Relaxed structures from a DFT study of these cases:
- Cu on Ga's site with added H near the interface of amorphous Al2O3 on amorphous InGaZnO4
- Cu on Ga's site near the interface of amorphous Al2O3 on amorphous InGaZnO4

They can include metastable forms and reference structures, such as a clean host or a free molecule. Learned potentials proposed many of the starting structures, and made any amorphous part.

A periodic cell (Al52CuGa19In20O158Zn20, charge +1, net moment 1 μB), relaxed in r2SCAN:
270
Lattice="11 0 0 0 11 0 0 0 25.6374" pbc="T T T"
O 7.582 9.461 0.224
Ga 8.297 3.713 0.317
O 0.28 9.89 0.258
In 2.575 3.904 0.505
Zn 3.56 0.479 0.646
Zn 6.936 0.229 0.656
O 5.692 7.185 0.684
Ga 5.697 5.287 1.065
O 8.968 5.281 1.109
In 10.94 6.098 1.142
In 3.555 7.466 1.111
In 9.41 9.051 1.061
O 5.86 3.19 1.187
O 1.373 7.679 1.15
O 3.844 5.339 1.343
O 3.104 2.139 1.631
O 9.074 2.608 1.615
Zn 10.973 2.854 1.641
O 3.349 9.769 1.595
O 0.424 0.936 1.763
Zn 1.473 9.603 1.853
O 0.933 4.426 2.18
O 5.83 0.229 2.337
O 9.649 7.486 2.53
O 8.82 10.538 2.501
Ga 5.791 2.053 2.565
O 6.382 5.524 2.858
Zn 8.439 5.766 2.961
Ga 10.395 0.243 3.107
O 4.242 7.657 3.139
Ga 2.841 1.915 3.414
Zn 8.837 2.803 3.508
O 0.423 9.667 3.522
In 4.285 9.825 3.488
O 7.143 2.018 3.845
O 1.073 6.655 3.773
O 4.584 2.589 3.902
Zn 4.962 4.611 3.9
Ga 1.345 4.808 3.967
Ga 10.742 7.921 3.958
O 2.897 0.262 4.171
O 9.368 4.478 4.241
In 7.396 10.858 4.154
In 6.01 7.265 4.291
O 1.663 2.926 4.358
Zn 2.883 7.058 4.399
O 6.04 9.329 4.441
O 10.099 1.386 4.521
O 3.208 5.105 4.584
O 7.895 6.801 5.008
Zn 1.604 10.09 5.088
O 2.952 8.747 5.29
Ga 5.748 2.339 5.49
O 6.165 4.164 5.461
O 8.749 9.987 5.521
Zn 0.119 2.816 5.619
O 10.597 8.022 5.757
O 0.834 4.767 5.911
O 6.626 0.832 6.002
In 8.317 4.894 5.954
O 5.03 6.807 6.14
In 2.792 3.851 6.307
In 9.791 0.423 6.54
O 4.182 2.223 6.632
Zn 0.19 6.411 6.622
In 8.621 8.153 6.596
O 0.811 10.582 6.786
O 9.724 2.545 7.042
Zn 5.725 5.298 7.149
In 3.862 8.203 7.098
Zn 2.741 0.761 7.166
O 1.503 2.365 7.165
O 9.344 6.216 7.41
O 4.195 10.29 7.427
O 7.399 4.301 7.733
O 1.672 7.416 7.672
In 6.376 10.74 7.734
O 7.027 8.726 7.834
O 4.061 4.466 7.931
Ga 0.865 9.119 8.011
O 8.475 0.354 8.216
In 8.043 2.477 8.561
Ga 4.442 2.553 8.569
In 0.145 3.039 8.682
O 10.137 8.995 8.671
O 6.082 1.751 8.769
Zn 8.36 5.499 9.049
Zn 1.656 6.12 9.145
O 3.351 1.101 9.154
O 6.07 6.043 9.197
O 4.236 8.277 9.223
O 1.971 9.838 9.284
Ga 3.893 10.176 9.368
O 9.364 3.81 9.63
O 1.549 4.14 9.747
Ga 4.547 5.206 9.666
In 6.34 8.08 9.742
O 10.91 1.266 9.76
O 5.775 10.287 9.903
Zn 1.633 0.563 10.052
In 9.373 10.952 10.085
Ga 9.953 7.937 10.195
O 4.399 3.459 10.284
O 3.168 6.136 10.345
O 8.296 7.103 10.28
O 0.29 6.748 10.432
O 8.066 1.51 10.668
Zn 6.166 1.047 10.755
Cu 3.418 7.882 10.967
Ga 2.706 3.331 11.073
O 9.809 9.404 11.373
O 2.169 1.628 11.635
In 9.309 2.914 11.661
O 3.22 9.716 11.66
In 1.142 5.66 11.982
O 5.712 7.934 12.036
Zn 7.918 6.407 12.148
O 5.095 1.503 12.28
O 0.086 3.731 12.337
O 5.831 6.464 12.335
O 8.317 4.611 12.402
Zn 3.621 0.383 12.538
O 2.774 4.418 12.527
O 2.702 7.243 12.657
O 10.109 1.103 12.767
Ga 0.898 1.41 12.991
Zn 4.082 5.715 12.994
Ga 2.224 9.019 13.147
Ga 9.723 9.143 13.228
O 8.244 7.988 13.253
O 0.447 8.423 13.558
Ga 5.874 2.302 13.697
O 7.719 2.296 13.703
Ga 6.53 8.552 13.741
O 1.895 10.922 13.722
O 0.247 5.756 13.85
O 5.942 4.164 13.948
Al 7.873 4.131 14.029
O 6.283 10.29 14.03
Al 0.068 4.031 14.179
O 0.996 2.522 14.383
In 9.247 1.216 14.807
Al 0.534 7.147 14.832
O 9.56 10.118 14.751
O 9.447 3.665 14.893
O 3.144 9.113 14.867
O 7.617 5.656 15.016
O 4.045 5.806 15.067
O 5.695 7.596 15.205
O 5.309 1.581 15.338
Al 5.811 5.466 15.265
Al 3.732 7.557 15.523
Al 2.099 10.46 15.531
Al 6.189 0.014 15.604
O 2.01 6.856 15.7
O 3.093 3.468 15.833
O 10.193 7.372 15.898
O 0.701 4.308 16.049
Al 2.442 5.102 16.028
Al 1.45 2.547 16.11
O 7.78 0.48 16.222
Al 8.566 6.632 16.224
O 2.326 1.02 16.264
O 8.134 8.432 16.329
Al 9.835 9.128 16.268
O 0.631 9.703 16.263
Al 4.604 2.844 16.429
O 10.569 1.912 16.559
O 5.728 4.242 16.646
Al 9.79 3.589 16.736
O 5.514 9.799 16.723
Al 6.494 8.24 16.887
O 9.003 5.183 17.214
O 8.027 2.926 17.296
O 3.992 7.709 17.345
O 6.883 6.463 17.364
Al 7.248 4.519 17.562
O 2.839 10.196 17.64
Al 7.866 1.253 17.8
O 2.534 5.275 17.812
O 4.343 2.021 17.939
Al 4.295 9.365 17.913
O 1.598 2.617 18.04
Al 1.091 9.65 17.976
Al 2.694 1.095 18.12
O 10.172 9.188 18.34
Al 2.735 6.912 18.373
O 10.373 3.557 18.518
O 1.394 8.027 18.538
Al 10.911 1.812 18.585
Al 1.181 4.342 18.634
O 6.478 0.56 18.663
O 9.318 0.867 18.741
O 6.662 8.555 18.694
O 0.923 0.227 18.778
O 0.16 5.803 18.879
Al 9.473 5.108 19.174
Al 7.23 6.865 19.154
Al 10.729 7.496 19.215
O 7.469 4.827 19.318
O 8.98 6.935 19.3
Al 5.146 1.571 19.485
Al 9.489 10.333 19.586
O 4.553 9.391 19.689
Al 6.391 10.015 19.813
O 3.375 0.93 19.864
O 3.458 6.769 19.969
O 1.891 4.261 20.338
O 0.473 1.92 20.402
O 5.968 6.448 20.363
O 6.023 2.851 20.459
O 8.024 10.163 20.483
Al 0.991 0.21 20.68
Al 6.198 4.674 20.779
Al 4.854 7.799 20.779
O 5.593 0.406 20.901
O 9.771 4.777 20.907
O 2.108 9.794 20.855
O 0.14 7.541 20.953
O 10.475 10.343 21.012
Al 3.776 10.541 20.954
Al 2.955 5.49 21.077
Al 1.287 3.009 21.459
O 6.209 8.827 21.482
O 4.391 4.601 21.647
Al 6.623 1.708 21.826
Al 0.042 5.845 21.765
Al 1.688 8.2 21.77
O 3.612 8.223 22.045
Al 7.622 9.64 22.13
O 8.298 2.357 22.246
O 1.8 6.284 22.153
O 7.224 4.87 22.303
Al 8.928 4.215 22.381
O 0.994 0.488 22.5
O 2.685 2.481 22.501
O 0.362 3.935 22.616
Al 10.626 10.243 22.833
O 3.876 10.96 22.758
Al 4.149 3.386 22.919
O 7.02 0.12 23.014
O 9.083 9.082 22.973
O 5.624 2.424 23.132
O 9.797 5.966 23.066
Al 2.459 0.867 23.298
O 0.784 8.871 23.274
O 5.046 6.436 23.643
Al 6.6 5.748 23.717
Al 4.145 7.894 23.67
Al 5.368 10.825 23.726
Al 9.279 7.471 23.762
Al 8.715 1.715 23.866
O 10.013 0.52 24.177
O 9.317 3.543 24.229
O 7.59 7.16 24.214
Al 0.108 3.898 24.328
O 5.358 9.125 24.262
O 4.059 3.464 24.693
O 2.823 8.02 24.795
O 2.142 0.505 24.952
Al 5.716 2.638 25.024
Al 1.044 8.382 25.015
O 6.69 4.593 25.108
O 5.205 0.801 25.218
O 7.51 1.941 25.177
O 1.007 5.114 25.208
O 10.273 7.648 25.226
Al 6.548 8.209 25.213
O 0.591 2.547 25.357
Al 0.444 0.714 25.509

A periodic cell (Al52CuGa19In20O158Zn20), relaxed in r2SCAN:
270
Lattice="11 0 0 0 11 0 0 0 25.6374" pbc="T T T"
Ga 8.31 3.733 0.333
O 7.598 9.488 0.263
O 0.289 9.917 0.271
In 2.586 3.942 0.521
Zn 6.915 0.25 0.646
Zn 3.574 0.517 0.658
O 5.736 7.196 0.755
Ga 5.713 5.301 1.106
O 8.99 5.301 1.125
In 3.583 7.495 1.112
In 9.426 9.077 1.106
O 5.873 3.214 1.205
In 10.959 6.126 1.169
O 1.388 7.708 1.173
O 3.857 5.368 1.365
O 3.106 2.178 1.635
O 9.082 2.631 1.636
O 3.369 9.796 1.595
Zn 10.984 2.876 1.66
O 0.43 0.958 1.781
Zn 1.495 9.633 1.858
O 0.939 4.452 2.198
O 5.84 0.265 2.335
Ga 5.83 2.082 2.589
O 9.679 7.508 2.577
O 8.851 10.546 2.567
O 6.411 5.524 2.907
Zn 8.471 5.777 2.98
O 4.301 7.68 3.13
Ga 10.424 0.277 3.151
Ga 2.869 1.98 3.423
Zn 8.869 2.808 3.538
O 0.454 9.694 3.531
In 4.338 9.857 3.469
O 1.115 6.678 3.768
O 7.164 2.038 3.883
O 4.615 2.641 3.907
Zn 4.988 4.653 3.971
Ga 1.359 4.827 3.988
Ga 10.797 7.942 3.995
O 2.967 0.322 4.15
In 7.458 10.888 4.223
O 9.353 4.496 4.27
In 6.061 7.298 4.304
O 1.658 2.947 4.361
Zn 2.926 7.088 4.368
O 6.089 9.363 4.446
O 10.106 1.411 4.564
O 3.217 5.129 4.612
Zn 1.67 10.173 5.037
O 7.939 6.849 5.052
O 3.015 8.821 5.201
Ga 5.73 2.356 5.514
Zn 0.126 2.838 5.646
O 6.155 4.181 5.557
O 8.806 10.041 5.619
O 10.701 8.054 5.802
O 0.834 4.796 5.906
O 6.601 0.843 6.021
In 8.289 4.926 5.973
O 5.022 6.781 6.1
In 2.785 3.954 6.382
O 4.145 2.27 6.617
In 8.706 8.18 6.649
In 9.821 0.455 6.703
Zn 0.294 6.426 6.736
O 0.883 10.666 6.741
In 3.9 8.245 7.01
O 9.722 2.567 7.081
Zn 2.749 0.796 7.179
O 1.51 2.438 7.188
Zn 5.639 5.303 7.261
O 9.412 6.186 7.392
O 4.166 10.3 7.514
O 1.787 7.508 7.615
O 6.968 8.724 7.746
In 6.343 10.745 7.747
O 7.422 4.33 7.801
Ga 0.803 9.112 7.787
O 3.984 4.45 8.105
O 8.418 0.338 8.335
O 10.089 8.836 8.439
In 8.05 2.484 8.536
Ga 4.371 2.594 8.559
O 6.028 1.771 8.681
In 0.22 3.018 8.752
Zn 8.504 5.454 9.011
O 5.906 6.051 9.12
O 4.131 8.167 9.146
O 3.302 1.1 9.16
O 1.828 9.623 9.298
O 10.914 1.044 9.37
Ga 3.814 10.054 9.491
Zn 2.227 7.508 9.629
In 6.275 8.047 9.59
O 9.454 3.798 9.683
Zn 1.594 0.433 9.996
O 1.64 3.901 9.996
Ga 4.575 5.198 10.038
Ga 9.961 7.878 10.029
O 5.741 10.219 9.966
O 8.28 7.035 10.186
In 9.344 0.125 10.318
O 4.503 3.344 10.389
O 0.453 6.877 10.378
Zn 6.019 1.236 10.57
O 7.931 1.665 10.634
O 3.154 6.224 10.895
Ga 2.843 2.979 11.153
O 9.687 9.31 11.212
O 3.339 9.814 11.426
O 2.085 1.397 11.578
In 1.122 5.241 11.584
In 9.145 2.947 11.713
O 5.525 5.756 11.761
Zn 7.596 6.355 11.956
Cu 4.374 7.115 12.046
O 5.79 8.264 12.233
O 5.228 1.136 12.279
Zn 5.072 10.2 12.301
O 10.052 0.879 12.381
O 0.027 3.44 12.359
O 8.232 4.652 12.462
O 2.744 4.104 12.613
Ga 0.793 1.359 12.824
Ga 2.17 9.275 12.753
Ga 9.768 9.016 13.036
O 8.325 7.803 13.223
O 0.531 8.329 13.212
Zn 4.391 4.665 13.307
O 3.275 7.883 13.313
O 0.326 5.622 13.501
Ga 6.047 1.952 13.653
O 7.911 2.191 13.724
O 1.579 10.757 13.69
O 5.949 3.773 13.901
Ga 6.738 8.448 13.891
O 6.39 10.24 14.049
Al 0.031 3.969 14.135
Al 7.766 4.103 14.071
O 0.579 2.191 14.436
Al 0.582 7.028 14.454
O 9.576 10.01 14.568
In 9.442 1.132 14.799
O 9.396 3.833 14.924
O 7.429 5.648 15.002
O 4.141 5.74 15.075
Al 3.613 7.559 15.127
O 5.702 7.657 15.248
O 5.434 1.482 15.382
O 1.99 6.779 15.424
O 3.215 9.364 15.406
Al 1.849 10.509 15.418
O 10.224 7.315 15.536
O 3.1 3.381 15.735
Al 6.339 10.981 15.656
O 0.78 4.27 15.831
Al 5.786 5.799 15.799
Al 2.48 5.072 15.944
Al 8.664 6.538 15.984
Al 1.397 2.508 16.1
Al 9.847 9.038 16.077
O 7.956 0.378 16.24
O 2.222 0.955 16.294
O 8.168 8.286 16.292
O 0.509 9.733 16.327
Al 4.625 2.78 16.384
O 10.486 1.933 16.628
Al 9.672 3.576 16.75
O 5.703 4.195 16.709
O 5.624 9.815 16.743
Al 6.512 8.254 16.991
Al 3.958 9.401 17.032
O 8.913 5.221 17.166
O 3.962 7.647 17.159
O 7.991 2.905 17.288
O 6.629 6.424 17.378
Al 7.214 4.471 17.632
O 2.492 5.313 17.721
Al 7.918 1.23 17.801
O 4.293 2 17.914
O 1.56 2.654 18.018
O 2.821 10.234 17.953
Al 1.049 9.668 18.067
Al 2.656 1.082 18.188
Al 2.8 6.954 18.33
O 10.314 3.591 18.501
O 1.384 7.99 18.46
O 10.197 9.169 18.496
O 6.472 0.618 18.587
Al 10.871 1.847 18.647
Al 1.208 4.377 18.646
O 6.804 8.561 18.714
O 0.866 0.282 18.822
O 9.291 0.874 18.835
O 0.144 5.796 18.887
Al 9.47 5.121 19.231
Al 7.229 6.861 19.195
Al 10.738 7.501 19.24
O 7.484 4.842 19.34
O 8.978 6.908 19.313
Al 5.121 1.611 19.484
Al 6.339 10.087 19.666
Al 9.433 10.31 19.666
O 3.363 1.005 19.931
O 3.463 6.777 19.942
O 4.673 9.374 19.867
O 1.93 4.275 20.327
O 0.461 1.975 20.439
O 5.994 2.913 20.445
O 5.955 6.463 20.366
O 7.926 10.094 20.498
Al 0.951 0.241 20.725
Al 6.155 4.712 20.828
O 5.653 0.471 20.867
Al 4.885 7.858 20.851
O 2.066 9.807 20.857
Al 3.762 10.525 20.908
O 9.772 4.774 20.95
O 0.137 7.546 20.973
Al 2.957 5.541 21.078
O 10.413 10.415 21.086
Al 1.322 3.045 21.48
O 4.383 4.653 21.683
Al 6.608 1.737 21.823
Al 0.039 5.852 21.814
Al 1.683 8.211 21.797
O 6.21 8.633 21.846
O 3.563 8.178 22.085
O 1.787 6.286 22.164
Al 7.579 9.614 22.171
O 8.282 2.387 22.253
O 7.206 4.913 22.331
Al 8.895 4.239 22.416
O 1 0.506 22.532
O 2.704 2.497 22.521
O 0.412 3.982 22.638
O 3.896 10.953 22.733
Al 4.149 3.426 22.946
Al 10.608 10.261 22.884
O 7.015 0.14 23.036
O 9.078 9.105 23.015
O 5.635 2.481 23.133
O 9.783 5.99 23.097
Al 2.487 0.869 23.296
O 0.775 8.886 23.297
Al 4.16 7.915 23.696
Al 5.367 10.81 23.736
Al 6.597 5.787 23.762
O 5.027 6.436 23.759
Al 9.271 7.497 23.802
Al 8.698 1.72 23.867
O 10.009 0.545 24.2
O 9.324 3.559 24.227
Al 0.117 3.919 24.342
O 7.599 7.173 24.286
O 5.311 9.156 24.395
O 4.067 3.494 24.715
O 2.82 8.032 24.812
O 2.158 0.529 24.957
Al 5.727 2.67 25.031
Al 1.05 8.401 25.037
O 6.709 4.606 25.132
O 5.204 0.837 25.205
O 7.514 1.965 25.19
O 1.01 5.136 25.227
O 10.279 7.671 25.26
Al 6.553 8.231 25.266
O 0.592 2.569 25.373
Al 0.458 0.74 25.522

A periodic cell (Al52CuGa19In20O158Zn20, charge -2), relaxed in r2SCAN:
270
Lattice="11 0 0 0 11 0 0 0 25.6374" pbc="T T T"
Ga 8.298 3.739 0.314
O 7.598 9.495 0.261
O 0.294 9.921 0.273
In 2.577 3.939 0.501
Zn 6.871 0.249 0.607
Zn 3.64 0.497 0.685
O 5.74 7.184 0.74
Ga 5.701 5.29 1.109
O 8.973 5.316 1.088
In 3.581 7.496 1.111
In 9.423 9.085 1.123
O 5.881 3.228 1.191
In 10.947 6.131 1.164
O 1.38 7.701 1.159
O 3.844 5.373 1.334
O 3.096 2.189 1.602
O 9.068 2.644 1.607
O 3.357 9.741 1.56
Zn 10.967 2.873 1.661
O 0.428 0.963 1.767
Zn 1.496 9.619 1.87
O 5.617 0.303 2.139
O 0.91 4.457 2.18
Ga 5.794 2.065 2.561
O 9.675 7.495 2.573
O 8.859 10.512 2.61
O 6.403 5.524 2.903
Zn 8.454 5.766 2.949
Ga 10.437 0.277 3.147
O 4.322 7.679 3.121
Ga 2.862 1.976 3.391
In 4.375 9.864 3.421
Zn 8.813 2.789 3.516
O 0.453 9.684 3.532
O 1.129 6.69 3.746
O 7.137 1.926 3.826
O 4.602 2.636 3.882
O 2.943 0.289 4.049
Zn 4.999 4.651 4.017
Ga 1.339 4.828 3.964
Ga 10.791 7.928 4.002
O 9.271 4.49 4.237
O 1.638 2.929 4.32
In 6.083 7.321 4.29
O 6.185 9.393 4.303
Zn 2.948 7.082 4.377
In 7.599 10.893 4.387
O 10.039 1.441 4.485
O 3.196 5.12 4.564
Zn 1.705 10.148 5.026
O 7.938 6.881 5.079
O 3.076 8.82 5.189
Ga 5.677 2.304 5.519
O 6.16 4.114 5.546
Zn 0.052 2.762 5.603
O 0.765 4.758 5.836
O 10.686 8.022 5.798
O 8.887 10.076 5.801
O 6.561 0.804 6.046
In 8.251 4.939 5.965
O 5.045 6.768 6.066
In 2.717 3.884 6.298
O 4.066 2.186 6.529
Zn 0.288 6.388 6.713
In 8.693 8.169 6.733
O 0.932 10.606 6.736
In 9.906 0.373 7.05
In 3.954 8.237 7.019
O 1.412 2.386 7.111
O 9.658 2.504 7.088
Zn 2.712 0.767 7.178
Zn 5.591 5.309 7.32
O 9.421 6.165 7.384
O 4.113 10.304 7.508
O 1.814 7.456 7.566
O 7.406 4.373 7.796
O 6.936 8.715 7.847
Ga 0.844 9.043 7.78
In 6.277 10.755 7.826
O 3.915 4.42 7.922
O 10.111 8.832 8.425
O 8.308 0.324 8.459
In 7.996 2.509 8.537
Ga 4.306 2.657 8.48
O 5.98 1.861 8.596
In 0.189 2.985 8.721
Zn 8.501 5.465 9.014
O 3.212 1.202 9.123
O 4.145 8.181 9.13
O 10.807 0.936 9.226
O 5.876 6.044 9.159
O 1.818 9.619 9.279
Ga 3.753 10.029 9.499
Zn 2.281 7.358 9.563
O 9.445 3.782 9.659
In 6.245 8.047 9.749
Zn 1.519 0.422 9.934
O 5.611 10.409 9.923
O 1.603 3.774 9.974
Ga 9.979 7.869 10.037
O 8.323 6.998 10.2
O 4.524 3.348 10.324
Ga 4.679 5.251 10.288
O 0.446 6.846 10.348
In 9.241 0.158 10.413
Zn 5.899 1.439 10.538
O 7.856 1.75 10.669
O 3.086 6.092 10.746
Ga 2.87 2.892 11.088
O 9.67 9.311 11.212
O 3.322 9.824 11.423
O 2.025 1.34 11.523
In 1.247 5.212 11.54
In 9.164 2.994 11.698
O 5.652 5.685 11.877
O 6.037 8.492 11.902
Zn 7.59 6.315 11.963
Zn 5.137 10.254 12.107
O 10.039 0.922 12.35
O 5.178 1.197 12.282
O 0.055 3.428 12.361
Cu 4.452 7.035 12.402
O 8.296 4.649 12.525
O 2.812 3.977 12.581
Ga 0.797 1.361 12.823
Ga 2.207 9.262 12.763
Ga 9.749 8.942 13.021
O 0.532 8.319 13.192
Zn 4.404 4.726 13.293
O 8.325 7.741 13.287
O 0.491 5.582 13.503
O 3.23 7.901 13.461
Ga 6.011 1.964 13.67
Ga 6.657 8.453 13.705
O 1.573 10.749 13.707
O 7.884 2.179 13.762
O 5.933 3.774 13.986
O 6.39 10.237 14.041
Al 0.061 3.962 14.123
Al 7.763 4.075 14.098
O 0.588 2.179 14.449
Al 0.656 7.02 14.422
O 9.594 10.024 14.511
In 9.433 1.145 14.797
O 9.425 3.82 14.921
O 7.446 5.604 15.054
O 4.114 5.749 15.185
Al 3.581 7.574 15.202
O 5.757 7.664 15.233
O 5.424 1.472 15.407
O 10.245 7.305 15.448
Al 1.835 10.508 15.434
O 1.959 6.787 15.539
O 3.2 9.389 15.496
Al 6.343 10.97 15.633
O 3.083 3.375 15.77
Al 5.789 5.803 15.8
O 0.756 4.254 15.883
Al 8.699 6.542 15.946
Al 2.482 5.075 15.988
Al 9.866 9.023 15.969
Al 1.398 2.5 16.122
O 7.963 0.379 16.237
O 2.205 0.943 16.332
O 8.245 8.278 16.344
Al 4.633 2.791 16.39
O 0.482 9.737 16.36
O 10.502 1.931 16.654
Al 9.735 3.608 16.738
O 5.707 4.198 16.749
O 5.64 9.826 16.756
Al 6.55 8.266 16.946
Al 3.973 9.425 17.086
O 8.962 5.251 17.171
O 3.982 7.668 17.2
O 8.032 2.929 17.273
O 6.643 6.436 17.386
Al 7.248 4.495 17.606
Al 7.937 1.253 17.782
O 2.502 5.306 17.769
O 4.29 2.003 17.923
O 1.567 2.656 18.049
O 2.828 10.241 18.022
Al 1.042 9.672 18.106
Al 2.655 1.088 18.207
Al 2.808 6.96 18.34
O 10.335 3.609 18.515
O 1.396 7.99 18.485
O 6.49 0.646 18.583
O 10.251 9.187 18.626
Al 10.875 1.857 18.651
Al 1.208 4.38 18.67
O 6.815 8.583 18.692
O 0.866 0.298 18.85
O 9.288 0.893 18.853
O 0.16 5.809 18.941
Al 9.478 5.137 19.235
Al 7.24 6.886 19.167
O 7.502 4.849 19.329
O 8.986 6.919 19.34
Al 10.746 7.519 19.28
Al 5.13 1.628 19.48
Al 6.356 10.11 19.633
Al 9.439 10.34 19.701
O 4.697 9.389 19.881
O 3.371 1.024 19.954
O 3.48 6.793 19.955
O 1.945 4.279 20.346
O 6.006 2.933 20.432
O 5.979 6.487 20.359
O 0.458 1.992 20.462
O 7.923 10.086 20.502
Al 0.946 0.261 20.748
Al 6.179 4.732 20.801
O 5.677 0.491 20.861
Al 4.901 7.869 20.859
O 2.054 9.816 20.866
Al 3.752 10.528 20.9
O 9.776 4.777 20.96
O 0.135 7.555 21.015
Al 2.968 5.553 21.078
O 10.393 10.474 21.136
Al 1.338 3.051 21.492
O 4.399 4.669 21.668
Al 6.617 1.76 21.803
Al 0.05 5.851 21.824
Al 1.687 8.22 21.812
O 6.206 8.634 21.892
O 3.567 8.2 22.087
O 8.291 2.391 22.241
O 1.802 6.293 22.171
Al 7.586 9.615 22.173
O 7.215 4.926 22.319
Al 8.896 4.241 22.415
O 2.722 2.505 22.528
O 1.022 0.518 22.557
O 0.431 3.996 22.644
O 3.902 10.953 22.715
Al 4.164 3.446 22.93
Al 10.614 10.277 22.911
O 7.034 0.147 23.034
O 9.081 9.107 23.023
O 5.654 2.515 23.108
O 9.791 5.99 23.108
Al 2.513 0.878 23.315
O 0.781 8.9 23.31
Al 6.597 5.795 23.749
O 5.028 6.442 23.737
Al 4.163 7.923 23.695
Al 5.376 10.803 23.703
Al 9.273 7.5 23.805
Al 8.691 1.71 23.856
O 10.011 0.551 24.206
O 9.325 3.556 24.213
Al 0.112 3.922 24.341
O 7.599 7.177 24.282
O 5.307 9.164 24.408
O 4.075 3.519 24.695
O 2.817 8.019 24.801
O 2.189 0.532 24.976
Al 5.729 2.687 25.006
Al 1.052 8.404 25.045
O 5.192 0.864 25.127
O 6.705 4.605 25.105
O 7.508 1.968 25.172
O 1.001 5.144 25.219
O 10.272 7.684 25.263
Al 6.556 8.233 25.267
O 0.601 2.573 25.363
Al 0.486 0.743 25.529
